Relaxed structures: C2/m NbAs2(001) on Pm-3m NdZn(110)

9 cells of NbAs2(001) on 8 of NdZn(110), with [010] along [1-10]; the film is strained by +4.0% and +1.1% in the plane and −1.7% along its normal. The learned potential PET-MAD placed the film on the substrate, for up to three pairs of terminations. DFT then relaxed up to 6 Å on each side of the interface, with the rest of the substrate held and the rest of the film rigid, and the same atoms of each slab alone.

The interface (72 As, 36 Nb, 40 Nd and 40 Zn atoms), relaxed in r2SCAN+rVV10:
188
Lattice="0 10.3292 0 -14.6077 -5.1646 0 0 0 38.4" pbc="T T F"
Nd -10.955 -0.016 6.589
Nd -7.303 -0.016 6.589
Nd -3.651 -0.016 6.589
Nd -10.955 5.149 6.589
Nd -7.303 5.149 6.589
Nd -3.651 5.149 6.589
Nd 0 5.148 6.589
Nd 0 10.313 6.589
Zn -12.778 -2.599 6.872
Zn -9.126 -2.599 6.872
Zn -12.778 2.565 6.872
Zn -9.126 2.565 6.872
Zn -5.474 2.565 6.872
Zn -1.822 2.565 6.872
Zn -5.474 7.73 6.872
Zn -1.822 7.73 6.872
Zn -12.775 0.005 9.134
Zn -9.123 0.005 9.134
Zn -5.471 0.005 9.134
Zn -1.819 0.005 9.134
Zn -12.775 5.169 9.134
Zn -9.123 5.169 9.134
Zn -5.471 5.169 9.134
Zn -1.819 5.169 9.134
Nd -10.957 -2.582 9.432
Nd -7.305 -2.582 9.432
Nd -10.957 2.583 9.432
Nd -7.305 2.583 9.432
Nd -3.653 2.583 9.432
Nd -0.001 2.583 9.432
Nd -3.653 7.747 9.432
Nd -0.001 7.747 9.432
Zn -12.782 -2.582 12.013
Zn -9.13 -2.582 12.013
Nd -10.956 0 12.013
Nd -7.304 0 12.013
Nd -3.652 0 12.013
Nd 0 0 12.013
Zn -12.782 2.582 12.013
Zn -9.13 2.582 12.013
Zn -5.478 2.582 12.013
Zn -1.826 2.582 12.013
Nd -10.956 5.165 12.013
Nd -7.304 5.165 12.013
Nd -3.652 5.165 12.013
Nd 0 5.165 12.013
Zn -5.478 7.747 12.013
Zn -1.826 7.747 12.013
Zn -5.328 -0.182 14.347
Zn -1.967 4.893 14.44
Zn -9.223 -0.071 14.509
Zn -1.971 -0.024 14.459
Nd -7.214 2.436 14.494
Nd -14.464 2.526 14.456
Zn -5.379 5.19 14.533
Nd -14.595 -2.775 14.556
Nd -7.324 -2.557 14.578
Zn -8.981 5.032 14.594
Nd -3.468 7.73 14.61
Zn -12.496 -0.184 14.847
Nd -3.776 2.452 14.763
Nd -10.825 -2.903 14.963
Nd -10.746 2.559 15.182
Zn -12.837 5.046 15.329
Zn -7.096 5.05 16.401
Zn -3.55 5.226 16.476
Zn -0.619 9.847 16.464
Zn -9.374 -1.041 16.767
Zn -5.408 7.047 16.775
Zn -12.872 -2.309 16.867
Nd -0.305 5.248 16.85
Nd -6.478 -0.103 17.04
Zn -13.034 2.77 17.025
Zn -9.693 5.117 17.056
As -10.697 -2.892 18.201
Nd -11.819 0.176 18.372
Nd -2.568 2.917 18.406
As -10.782 3.202 18.433
Nd -2.537 7.454 18.401
Nd -12.912 5.452 18.581
As -5.101 1.67 18.743
Nd -7.819 3.02 18.66
As -5.115 5.081 18.652
Nd -7.821 7.195 18.714
As -5.104 -1.757 18.841
As -1.269 -0.001 18.769
As -14.27 -1.876 18.866
As -8.879 0.009 18.966
As -14.264 1.893 18.985
Nb -10.245 5.037 20.604
Nb -10.133 -1.757 20.702
Nb -5.414 -0.01 20.726
Nb -10.144 1.735 20.735
Nb -5.315 3.407 20.74
Nb -0.396 5.144 20.655
Nb -0.481 1.657 20.77
Nb -5.314 6.821 20.764
Nb -0.501 8.66 20.792
As -7.406 5.107 21.106
As -12.263 -3.529 21.237
As -2.52 3.446 21.242
As -12.21 -0.03 21.25
As -12.319 3.454 21.286
As -2.518 6.837 21.261
As -7.424 -1.798 21.364
As -2.665 -0.023 21.397
As -7.426 1.742 21.355
As -14.479 -1.723 22.722
As -9.62 -0.039 22.744
As -14.484 1.678 22.731
As -9.623 3.443 22.695
As -4.724 5.122 22.749
As -9.613 6.83 22.653
As -4.75 1.7 22.756
As -14.474 5.155 22.756
As -4.748 8.574 22.756
Nb -11.687 -1.749 23.271
Nb -6.839 -0.034 23.329
Nb -11.694 1.681 23.29
Nb -1.966 1.728 23.323
Nb -6.819 3.429 23.318
Nb -11.677 5.142 23.299
Nb -1.935 5.137 23.287
Nb -6.818 6.831 23.32
Nb -1.962 8.543 23.332
As -12.578 -3.486 25.158
As -7.708 -1.764 25.158
As -12.578 -0.043 25.158
As -2.839 -0.043 25.158
As -7.708 1.679 25.158
As -12.578 3.4 25.158
As -2.839 3.4 25.158
As -7.708 5.122 25.158
As -2.839 6.843 25.158
As -10.147 -1.724 25.522
As -5.278 -0.003 25.522
As -10.147 1.719 25.522
As -0.408 1.719 25.522
As -5.278 3.44 25.522
As -10.147 5.162 25.522
As -0.408 5.162 25.522
As -5.278 6.883 25.522
As -0.408 8.605 25.522
Nb -11.036 -3.457 27.357
Nb -6.167 -1.736 27.357
Nb -11.036 -0.014 27.357
Nb -1.298 -0.014 27.357
Nb -6.167 1.708 27.357
Nb -11.036 3.429 27.357
Nb -1.298 3.429 27.357
Nb -6.167 5.151 27.357
Nb -1.298 6.872 27.357
As -13.133 -1.734 27.899
As -8.263 -0.012 27.899
As -13.133 1.709 27.899
As -3.394 1.709 27.899
As -8.263 3.431 27.899
As -13.133 5.152 27.899
As -3.394 5.152 27.899
As -8.263 6.874 27.899
As -3.394 8.595 27.899
As -10.589 -1.735 29.499
As -5.719 -0.014 29.499
As -10.589 1.708 29.499
As -0.85 1.708 29.499
As -5.719 3.429 29.499
As -10.589 5.151 29.499
As -0.85 5.151 29.499
As -5.719 6.872 29.499
As -0.85 8.594 29.499
Nb -12.684 -3.454 29.965
Nb -7.815 -1.733 29.965
Nb -12.684 -0.011 29.965
Nb -2.946 -0.011 29.965
Nb -7.815 1.71 29.965
Nb -12.684 3.432 29.965
Nb -2.946 3.432 29.965
Nb -7.815 5.153 29.965
Nb -2.946 6.875 29.965
As -14.104 -1.734 31.372
As -9.235 -0.013 31.372
As -14.104 1.709 31.372
As -4.365 1.709 31.372
As -9.235 3.43 31.372
As -14.104 5.152 31.372
As -4.365 5.152 31.372
As -9.235 6.873 31.372
As -4.365 8.595 31.372

The strained slab of C2/m NbAs2(001) alone (72 As and 36 Nb atoms), relaxed in r2SCAN+rVV10:
108
Lattice="0 10.3292 0 -14.6077 -5.1646 0 0 0 25.92" pbc="T T F"
As -11.443 -2.216 6.474
As -9.84 -0.43 6.815
As -14.262 4.717 7.005
As -4.586 8.342 7.014
As -13.9 -2.003 7.138
As -11.1 3.164 7.164
As -6.327 4.691 7.204
As -1.48 6.466 7.212
As -3.915 1.568 7.38
Nb -5.491 6.716 8.631
Nb -10.396 1.271 8.718
Nb -0.41 1.328 8.681
Nb -0.587 8.368 8.698
Nb -10.273 -2.034 8.812
Nb -5.302 -0.31 8.76
Nb -0.448 4.725 8.757
Nb -5.356 3.058 8.866
Nb -10.341 4.821 8.902
As -7.506 1.341 9.244
As -2.51 2.962 9.19
As -12.345 -3.802 9.324
As -7.508 -2.044 9.291
As -2.598 -0.341 9.332
As -12.509 3.072 9.339
As -7.671 4.83 9.339
As -12.398 -0.362 9.361
As -2.82 6.533 9.377
As -14.593 1.336 10.737
As -9.766 -0.36 10.823
As -9.724 3.037 10.761
As -0.01 3.018 10.822
As -14.572 4.844 10.797
As -4.855 4.835 10.751
As -9.696 6.562 10.831
As -4.84 8.284 10.777
As -4.903 1.312 10.882
Nb -6.956 3.047 11.337
Nb -11.772 4.79 11.335
Nb -2.073 4.78 11.336
Nb -6.895 6.553 11.342
Nb -11.823 -2.088 11.367
Nb -6.956 -0.37 11.352
Nb -11.788 1.35 11.366
Nb -2.057 1.343 11.365
Nb -2.045 8.256 11.351
As -12.692 -3.823 13.202
As -7.822 -2.101 13.202
As -12.692 -0.38 13.202
As -2.953 -0.38 13.202
As -7.822 1.342 13.202
As -12.692 3.064 13.202
As -2.953 3.063 13.202
As -7.822 4.785 13.202
As -2.953 6.507 13.202
As -10.261 -2.061 13.566
As -5.392 -0.34 13.566
As -10.261 1.382 13.566
As -0.523 1.382 13.566
As -5.392 3.104 13.566
As -10.261 4.825 13.566
As -0.523 4.825 13.566
As -5.392 6.546 13.566
As -0.523 8.268 13.566
Nb -11.15 -3.794 15.4
Nb -6.281 -2.072 15.4
Nb -11.15 -0.351 15.4
Nb -1.412 -0.351 15.4
Nb -6.281 1.371 15.4
Nb -11.15 3.092 15.4
Nb -1.412 3.092 15.4
Nb -6.281 4.814 15.4
Nb -1.412 6.535 15.4
As -13.247 -2.071 15.942
As -8.377 -0.349 15.942
As -13.247 1.372 15.942
As -3.508 1.372 15.942
As -8.377 3.094 15.942
As -13.247 4.815 15.942
As -3.508 4.815 15.942
As -8.377 6.537 15.942
As -3.508 8.258 15.942
As -10.703 -2.072 17.542
As -5.833 -0.351 17.542
As -10.703 1.371 17.542
As -0.964 1.371 17.542
As -5.833 3.092 17.542
As -10.703 4.814 17.542
As -0.964 4.814 17.542
As -5.833 6.535 17.542
As -0.964 8.257 17.542
Nb -12.799 -3.791 18.008
Nb -7.929 -2.07 18.008
Nb -12.799 -0.348 18.008
Nb -3.06 -0.348 18.008
Nb -7.929 1.373 18.008
Nb -12.799 3.095 18.008
Nb -3.06 3.095 18.008
Nb -7.929 4.817 18.008
Nb -3.06 6.538 18.008
As -14.218 -2.071 19.416
As -9.349 -0.35 19.416
As -14.218 1.372 19.416
As -4.48 1.372 19.416
As -9.349 3.093 19.416
As -14.218 4.815 19.416
As -4.48 4.815 19.416
As -9.349 6.536 19.416
As -4.48 8.258 19.416

The interface (72 As, 36 Nb, 40 Nd and 40 Zn atoms), relaxed in r2SCAN+rVV10:
188
Lattice="0 10.3292 0 -14.6077 -5.1646 0 0 0 38.4" pbc="T T F"
Nd -10.955 -0.016 6.85
Nd -7.303 -0.016 6.85
Nd -3.651 -0.016 6.85
Nd -10.955 5.149 6.85
Nd -7.303 5.149 6.85
Nd -3.651 5.149 6.85
Nd 0 5.148 6.85
Nd 0 10.313 6.85
Zn -12.778 -2.599 7.133
Zn -9.126 -2.599 7.133
Zn -12.778 2.565 7.133
Zn -9.126 2.565 7.133
Zn -5.474 2.565 7.133
Zn -1.822 2.565 7.133
Zn -5.474 7.73 7.133
Zn -1.822 7.73 7.133
Zn -12.775 0.005 9.396
Zn -9.123 0.005 9.396
Zn -5.471 0.005 9.396
Zn -1.819 0.005 9.396
Zn -12.775 5.169 9.396
Zn -9.123 5.169 9.396
Zn -5.471 5.169 9.396
Zn -1.819 5.169 9.396
Nd -10.957 -2.582 9.693
Nd -7.305 -2.582 9.693
Nd -10.957 2.583 9.693
Nd -7.305 2.583 9.693
Nd -3.653 2.583 9.693
Nd -0.001 2.583 9.693
Nd -3.653 7.747 9.693
Nd -0.001 7.747 9.693
Zn -12.782 -2.582 12.275
Zn -9.13 -2.582 12.275
Nd -10.956 0 12.275
Nd -7.304 0 12.275
Nd -3.652 0 12.275
Nd 0 0 12.275
Zn -12.782 2.582 12.275
Zn -9.13 2.582 12.275
Zn -5.478 2.582 12.275
Zn -1.826 2.582 12.275
Nd -10.956 5.165 12.275
Nd -7.304 5.165 12.275
Nd -3.652 5.165 12.275
Nd 0 5.165 12.275
Zn -5.478 7.747 12.275
Zn -1.826 7.747 12.275
Zn -9.176 0.012 14.678
Nd -7.223 2.588 14.713
Zn -9.173 5.159 14.676
Nd -10.831 -2.582 14.823
Zn -5.465 0.082 14.786
Nd -14.552 2.584 14.796
Nd -3.547 2.591 14.825
Nd -0.025 2.584 14.828
Zn -5.467 5.096 14.788
Nd -3.691 7.748 14.834
Zn -12.728 -0.161 14.998
Zn -1.823 -0.128 14.967
Zn -12.729 5.327 14.993
Zn -1.822 5.291 14.959
Nd -10.943 2.584 15.08
Nd -7.22 7.751 15.055
Zn -12.809 -2.57 17.195
Nd -7.668 0.554 17.185
Zn -5.469 2.595 17.235
Nd -7.669 4.63 17.188
Zn -1.926 7.771 17.172
Nd -3.933 -0.07 17.504
Nd -3.92 5.257 17.5
Nd -10.568 -0.523 17.717
Nd -14.574 0.175 17.676
Zn -12.433 2.591 17.68
Zn -1.818 2.597 17.663
Nd -14.568 5.014 17.678
Nd -10.572 5.702 17.712
Zn -8.239 -2.573 17.838
Zn -5.731 7.754 17.835
Zn -9.957 2.592 18.238
As -4.123 2.594 19.326
Nb -6.927 2.594 19.729
Nb -12.049 -2.571 19.785
Nb -7.028 -0.921 19.785
As -14.034 2.593 19.842
Nb -7.028 6.11 19.788
Nb -2.161 7.755 19.803
Nb -11.98 0.895 19.96
As -9.014 0.862 20.038
Nb -2.188 0.915 19.962
Nb -11.98 4.293 19.959
As -9.014 4.327 20.039
Nb -2.19 4.275 19.964
As -9.224 -2.57 20.204
As -14.026 -4.294 20.33
As -4.238 -0.851 20.271
As -14.026 -0.846 20.329
As -4.24 6.039 20.27
As -6.495 0.876 21.732
As -6.496 4.314 21.733
As -11.431 -0.883 21.836
As -11.429 6.072 21.835
As -1.656 6.073 21.847
As -6.555 7.76 21.808
As -1.657 9.445 21.844
As -11.414 2.594 21.873
As -1.748 2.594 21.919
Nb -8.595 2.595 22.248
Nb -8.611 -0.844 22.29
Nb -8.611 6.035 22.291
Nb -3.751 7.758 22.327
Nb -13.527 -2.57 22.368
Nb -3.755 0.788 22.377
Nb -13.485 0.881 22.362
Nb -13.484 4.308 22.361
Nb -3.754 4.402 22.378
As -14.373 -4.304 24.211
As -9.479 -2.571 24.173
As -4.634 -0.87 24.216
As -14.372 -0.839 24.212
As -9.477 0.883 24.161
As -14.386 2.594 24.21
As -4.649 2.595 24.161
As -9.478 4.305 24.161
As -4.634 6.058 24.217
As -12.002 -2.561 24.576
As -7.133 -0.839 24.576
As -12.002 0.882 24.576
As -2.264 0.882 24.576
As -7.133 2.604 24.576
As -12.002 4.325 24.576
As -2.264 4.325 24.576
As -7.133 6.047 24.576
As -2.264 7.768 24.576
Nb -12.887 -4.301 26.42
Nb -8.017 -2.579 26.42
Nb -12.887 -0.858 26.42
Nb -3.148 -0.858 26.42
Nb -8.017 0.864 26.42
Nb -12.887 2.585 26.42
Nb -3.148 2.585 26.42
Nb -8.017 4.307 26.42
Nb -3.148 6.028 26.42
As -10.118 -0.854 26.939
As -5.249 0.868 26.939
As -10.118 2.589 26.939
As -0.38 2.589 26.939
As -5.249 4.311 26.939
As -10.118 6.032 26.939
As -0.38 6.032 26.939
As -5.249 7.754 26.939
As -0.38 9.475 26.939
As -12.457 -2.579 28.531
As -7.588 -0.858 28.531
As -12.457 0.864 28.531
As -2.719 0.864 28.531
As -7.588 2.585 28.531
As -12.457 4.307 28.531
As -2.719 4.307 28.531
As -7.588 6.028 28.531
As -2.719 7.75 28.531
Nb -14.551 -4.3 28.985
Nb -9.682 -2.578 28.985
Nb -14.551 -0.856 28.985
Nb -4.813 -0.857 28.985
Nb -9.682 0.865 28.985
Nb -14.551 2.587 28.985
Nb -4.813 2.587 28.985
Nb -9.682 4.308 28.985
Nb -4.813 6.03 28.985
As -10.457 -0.854 31.04
As -5.588 0.867 31.04
As -10.457 2.589 31.04
As -0.718 2.589 31.04
As -5.588 4.31 31.04
As -10.457 6.032 31.04
As -0.718 6.032 31.04
As -5.588 7.754 31.04
As -0.718 9.475 31.04
As -13.625 -4.296 31.432
As -8.756 -2.575 31.432
As -13.625 -0.854 31.432
As -3.887 -0.854 31.432
As -8.756 0.868 31.432
As -13.625 2.59 31.432
As -3.887 2.59 31.432
As -8.756 4.311 31.432
As -3.887 6.033 31.432

The strained slab of C2/m NbAs2(001) alone (72 As and 36 Nb atoms), relaxed in r2SCAN+rVV10:
108
Lattice="0 10.3292 0 -14.6077 -5.1646 0 0 0 25.6" pbc="T T F"
As -13.714 -4.286 7.044
As -8.846 0.879 7.045
As -3.976 6.044 7.044
As -8.846 -2.567 7.055
As -13.715 -0.841 7.055
As -3.977 -0.841 7.056
As -13.715 2.598 7.056
As -3.976 2.598 7.055
As -8.846 4.323 7.055
Nb -11.668 -2.564 7.181
Nb -6.799 -0.844 7.181
Nb -11.661 0.878 7.181
Nb -1.922 0.878 7.18
Nb -6.798 2.599 7.181
Nb -11.668 4.321 7.181
Nb -1.929 4.321 7.181
Nb -6.792 6.042 7.18
Nb -1.929 7.765 7.181
As -11.331 -0.843 9.052
As -6.464 0.878 9.052
As -11.331 2.599 9.052
As -1.592 2.599 9.052
As -6.461 4.321 9.052
As -11.333 6.043 9.052
As -1.595 6.043 9.052
As -6.462 7.764 9.052
As -1.592 9.486 9.053
Nb -13.429 -2.565 9.362
Nb -8.56 -0.844 9.362
Nb -13.429 0.878 9.36
Nb -3.69 0.878 9.36
Nb -8.56 2.599 9.362
Nb -13.429 4.321 9.362
Nb -3.691 4.321 9.362
Nb -8.559 6.043 9.36
Nb -3.691 7.764 9.362
As -14.312 -4.287 11.27
As -9.443 -2.566 11.27
As -14.312 -0.844 11.269
As -4.573 -0.844 11.269
As -9.443 0.877 11.27
As -14.312 2.599 11.269
As -4.573 2.599 11.269
As -9.442 4.321 11.269
As -4.574 6.042 11.27
As -11.968 -2.556 11.655
As -7.099 -0.835 11.655
As -11.968 0.887 11.655
As -2.229 0.887 11.655
As -7.099 2.608 11.655
As -11.968 4.33 11.655
As -2.229 4.33 11.655
As -7.099 6.051 11.655
As -2.229 7.773 11.655
Nb -12.852 -4.296 13.499
Nb -7.983 -2.575 13.499
Nb -12.852 -0.853 13.499
Nb -3.114 -0.853 13.499
Nb -7.983 0.868 13.499
Nb -12.852 2.59 13.499
Nb -3.114 2.59 13.499
Nb -7.983 4.311 13.499
Nb -3.114 6.033 13.499
As -10.083 -0.849 14.018
As -5.214 0.872 14.018
As -10.083 2.594 14.018
As -0.345 2.594 14.018
As -5.214 4.315 14.018
As -10.083 6.037 14.018
As -0.345 6.037 14.018
As -5.214 7.758 14.018
As -0.345 9.48 14.018
As -12.423 -2.575 15.61
As -7.553 -0.853 15.61
As -12.423 0.869 15.61
As -2.684 0.868 15.61
As -7.553 2.59 15.61
As -12.423 4.311 15.61
As -2.684 4.311 15.61
As -7.553 6.033 15.61
As -2.684 7.755 15.61
Nb -14.517 -4.295 16.064
Nb -9.647 -2.573 16.064
Nb -14.517 -0.852 16.064
Nb -4.778 -0.852 16.064
Nb -9.647 0.87 16.064
Nb -14.517 2.591 16.064
Nb -4.778 2.591 16.064
Nb -9.647 4.313 16.064
Nb -4.778 6.034 16.064
As -10.422 -0.849 18.119
As -5.553 0.872 18.119
As -10.422 2.594 18.119
As -0.684 2.594 18.119
As -5.553 4.315 18.119
As -10.422 6.037 18.119
As -0.684 6.037 18.119
As -5.553 7.758 18.119
As -0.684 9.48 18.119
As -13.591 -4.292 18.51
As -8.722 -2.57 18.51
As -13.591 -0.849 18.51
As -3.853 -0.849 18.51
As -8.722 0.873 18.51
As -13.591 2.594 18.51
As -3.853 2.594 18.51
As -8.722 4.316 18.51
As -3.853 6.037 18.51

The interface (72 As, 36 Nb, 40 Nd and 40 Zn atoms), relaxed in r2SCAN+rVV10:
188
Lattice="0 10.3292 0 -14.6077 -5.1646 0 0 0 38.4" pbc="T T F"
Nd -10.955 -0.016 7.035
Nd -7.303 -0.016 7.035
Nd -3.651 -0.016 7.035
Nd -10.955 5.149 7.035
Nd -7.303 5.149 7.035
Nd -3.651 5.149 7.035
Nd 0 5.148 7.035
Nd 0 10.313 7.035
Zn -12.778 -2.599 7.318
Zn -9.126 -2.599 7.318
Zn -12.778 2.565 7.318
Zn -9.126 2.565 7.318
Zn -5.474 2.565 7.318
Zn -1.822 2.565 7.318
Zn -5.474 7.73 7.318
Zn -1.822 7.73 7.318
Zn -12.775 0.005 9.581
Zn -9.123 0.005 9.581
Zn -5.471 0.005 9.581
Zn -1.819 0.005 9.581
Zn -12.775 5.169 9.581
Zn -9.123 5.169 9.581
Zn -5.471 5.169 9.581
Zn -1.819 5.169 9.581
Nd -10.957 -2.582 9.878
Nd -7.305 -2.582 9.878
Nd -10.957 2.583 9.878
Nd -7.305 2.583 9.878
Nd -3.653 2.583 9.878
Nd -0.001 2.583 9.878
Nd -3.653 7.747 9.878
Nd -0.001 7.747 9.878
Zn -12.782 -2.582 12.459
Zn -9.13 -2.582 12.459
Nd -10.956 0 12.459
Nd -7.304 0 12.459
Nd -3.652 0 12.459
Nd 0 0 12.459
Zn -12.782 2.582 12.459
Zn -9.13 2.582 12.459
Zn -5.478 2.582 12.459
Zn -1.826 2.582 12.459
Nd -10.956 5.165 12.459
Nd -7.304 5.165 12.459
Nd -3.652 5.165 12.459
Nd 0 5.165 12.459
Zn -5.478 7.747 12.459
Zn -1.826 7.747 12.459
Nd -7.146 2.585 14.885
Nd -14.578 -2.585 14.958
Nd -10.896 -2.578 15.045
Zn -5.457 0.023 15.026
Nd -10.997 2.582 15.045
Zn -5.46 5.142 15.03
Nd -7.272 7.746 14.963
Nd -3.661 7.744 14.975
Nd -0.012 7.745 14.998
Zn -1.79 -0.042 15.083
Zn -9.161 0.07 15.115
Nd -3.502 2.584 15.13
Zn -9.167 5.102 15.119
Zn -1.784 5.202 15.086
Zn -12.802 -0.035 15.278
Zn -12.795 5.199 15.278
Zn -8.962 2.579 17.182
Zn -12.433 -2.591 17.459
Zn -9.039 -2.585 17.511
Zn -5.366 2.581 17.478
Zn -1.372 7.746 17.513
Zn -13.368 2.583 17.553
Zn -6.097 7.745 17.576
Nd -3.704 -0.499 17.684
Nd -7.351 0.162 17.683
Nd -7.35 5 17.683
Nd -3.702 5.663 17.683
Nd -0.164 0.451 17.866
Nd -0.164 4.706 17.869
Nd -11.059 0.426 18.032
Nd -11.057 4.736 18.029
Zn -2.697 2.584 18.082
As -8.49 2.58 19.647
As -13.387 -2.584 19.785
As -3.615 7.747 19.842
As -8.717 -1.243 19.867
As -13.464 1.264 19.891
As -13.464 3.906 19.892
As -8.717 6.408 19.867
As -3.649 1.064 20.015
As -3.648 4.104 20.016
As -6.01 7.746 20.129
As -6.055 0.899 20.213
As -10.862 2.582 20.224
As -1.159 2.581 20.221
As -6.054 4.264 20.211
As -1.399 6.05 20.163
As -1.4 9.444 20.164
As -11.019 -0.958 20.433
As -11.022 6.125 20.429
Nb -7.024 -0.886 21.985
Nb -7.013 2.584 22.014
Nb -7.022 6.051 21.983
Nb -11.939 -2.582 22.146
Nb -11.865 0.902 22.053
Nb -2.107 0.876 22.099
Nb -11.865 4.264 22.053
Nb -2.106 4.29 22.099
Nb -2.148 7.747 22.062
As -9.072 0.857 22.649
As -9.073 4.312 22.649
As -13.965 -4.335 22.672
As -4.207 -0.854 22.664
As -13.965 -0.826 22.672
As -13.97 2.584 22.73
As -4.215 2.584 22.735
As -4.207 6.022 22.664
As -9.102 -2.58 22.755
As -11.294 -0.839 24.138
As -6.427 0.852 24.074
As -11.279 2.579 24.117
As -6.426 4.307 24.073
As -11.294 5.998 24.137
As -1.556 6.03 24.129
As -6.417 7.744 24.052
As -1.556 9.458 24.128
As -1.546 2.579 24.152
Nb -13.354 -2.582 24.718
Nb -8.485 -0.86 24.718
Nb -13.354 0.861 24.718
Nb -3.616 0.862 24.718
Nb -8.485 2.583 24.718
Nb -13.354 4.304 24.718
Nb -3.616 4.304 24.718
Nb -8.485 6.026 24.718
Nb -3.616 7.748 24.718
As -14.242 -4.325 26.563
As -9.373 -2.603 26.563
As -14.242 -0.882 26.563
As -4.503 -0.882 26.563
As -9.373 0.84 26.563
As -14.242 2.561 26.563
As -4.503 2.561 26.563
As -9.373 4.283 26.563
As -4.503 6.004 26.563
As -11.858 -2.597 26.931
As -6.989 -0.876 26.931
As -11.858 0.846 26.931
As -2.12 0.846 26.931
As -6.989 2.567 26.931
As -11.858 4.289 26.931
As -2.12 4.289 26.931
As -6.989 6.011 26.931
As -2.12 7.732 26.931
Nb -12.729 -4.32 28.804
Nb -7.86 -2.599 28.804
Nb -12.729 -0.877 28.804
Nb -2.991 -0.877 28.804
Nb -7.86 0.845 28.804
Nb -12.729 2.566 28.804
Nb -2.991 2.566 28.804
Nb -7.86 4.288 28.804
Nb -2.991 6.009 28.804
As -10.023 -0.874 29.11
As -5.154 0.847 29.11
As -10.023 2.569 29.11
As -0.284 2.569 29.11
As -5.154 4.291 29.11
As -10.023 6.012 29.11
As -0.284 6.012 29.11
As -5.154 7.734 29.11
As -0.284 9.455 29.11
Nb -14.588 -4.315 31.007
Nb -9.719 -2.594 31.007
Nb -14.588 -0.872 31.007
Nb -4.849 -0.872 31.007
Nb -9.719 0.85 31.007
Nb -14.588 2.571 31.007
Nb -4.849 2.571 31.007
Nb -9.719 4.293 31.007
Nb -4.849 6.014 31.007
As -12.505 -2.594 31.127
As -7.635 -0.872 31.127
As -12.505 0.849 31.127
As -2.766 0.849 31.127
As -7.635 2.571 31.127
As -12.505 4.292 31.127
As -2.766 4.292 31.127
As -7.635 6.014 31.127
As -2.766 7.735 31.127

The strained slab of C2/m NbAs2(001) alone (72 As and 36 Nb atoms), relaxed in r2SCAN+rVV10:
108
Lattice="0 10.3292 0 -14.6077 -5.1646 0 0 0 25.6" pbc="T T F"
As -12.465 -2.578 7.053
As -7.596 -0.856 7.053
As -12.465 0.865 7.053
As -2.727 0.865 7.053
As -7.596 2.586 7.053
As -12.465 4.308 7.053
As -2.727 4.308 7.053
As -7.596 6.03 7.053
As -2.727 7.752 7.053
As -10.759 -0.857 7.562
As -5.889 0.864 7.562
As -10.759 2.586 7.562
As -1.02 2.586 7.562
As -5.89 4.307 7.562
As -10.759 6.029 7.562
As -1.02 6.029 7.562
As -5.89 7.751 7.562
As -1.02 9.472 7.562
Nb -11.624 -2.577 9.505
Nb -6.755 -0.856 9.505
Nb -11.624 0.866 9.505
Nb -1.886 0.866 9.505
Nb -6.755 2.587 9.505
Nb -11.624 4.309 9.505
Nb -1.886 4.309 9.505
Nb -6.755 6.03 9.505
Nb -1.886 7.752 9.505
As -13.723 -4.3 10.036
As -8.854 -2.579 10.036
As -13.723 -0.857 10.036
As -3.985 -0.857 10.036
As -8.854 0.864 10.036
As -13.723 2.586 10.036
As -3.985 2.586 10.036
As -8.854 4.307 10.036
As -3.985 6.029 10.036
As -11.078 -0.858 11.558
As -6.209 0.863 11.558
As -11.078 2.585 11.558
As -1.34 2.585 11.558
As -6.209 4.306 11.558
As -11.078 6.028 11.558
As -1.34 6.028 11.558
As -6.209 7.749 11.558
As -1.34 9.471 11.558
Nb -13.154 -2.579 12.106
Nb -8.285 -0.858 12.106
Nb -13.154 0.864 12.106
Nb -3.416 0.864 12.106
Nb -8.285 2.585 12.106
Nb -13.154 4.307 12.106
Nb -3.416 4.307 12.106
Nb -8.285 6.028 12.106
Nb -3.416 7.75 12.106
As -14.042 -4.323 13.951
As -9.173 -2.601 13.951
As -14.042 -0.88 13.951
As -4.303 -0.88 13.951
As -9.173 0.842 13.951
As -14.042 2.564 13.951
As -4.303 2.564 13.951
As -9.173 4.285 13.951
As -4.303 6.007 13.951
As -11.658 -2.595 14.319
As -6.789 -0.873 14.319
As -11.658 0.848 14.319
As -1.92 0.848 14.319
As -6.789 2.57 14.319
As -11.658 4.291 14.319
As -1.92 4.291 14.319
As -6.789 6.013 14.319
As -1.92 7.734 14.319
Nb -12.529 -4.318 16.192
Nb -7.66 -2.596 16.192
Nb -12.529 -0.875 16.192
Nb -2.791 -0.875 16.192
Nb -7.66 0.847 16.192
Nb -12.529 2.568 16.192
Nb -2.791 2.568 16.192
Nb -7.66 4.29 16.192
Nb -2.791 6.011 16.192
As -9.823 -0.872 16.498
As -4.953 0.85 16.498
As -9.823 2.571 16.498
As -0.084 2.571 16.498
As -4.953 4.293 16.498
As -9.823 6.014 16.498
As -0.084 6.014 16.498
As -4.953 7.736 16.498
As -0.084 9.457 16.498
Nb -14.388 -4.313 18.395
Nb -9.518 -2.591 18.395
Nb -14.388 -0.87 18.395
Nb -4.649 -0.87 18.395
Nb -9.518 0.852 18.395
Nb -14.388 2.573 18.395
Nb -4.649 2.573 18.395
Nb -9.518 4.295 18.395
Nb -4.649 6.016 18.395
As -12.305 -2.592 18.515
As -7.435 -0.87 18.515
As -12.305 0.851 18.515
As -2.566 0.851 18.515
As -7.435 2.573 18.515
As -12.305 4.294 18.515
As -2.566 4.294 18.515
As -7.435 6.016 18.515
As -2.566 7.737 18.515
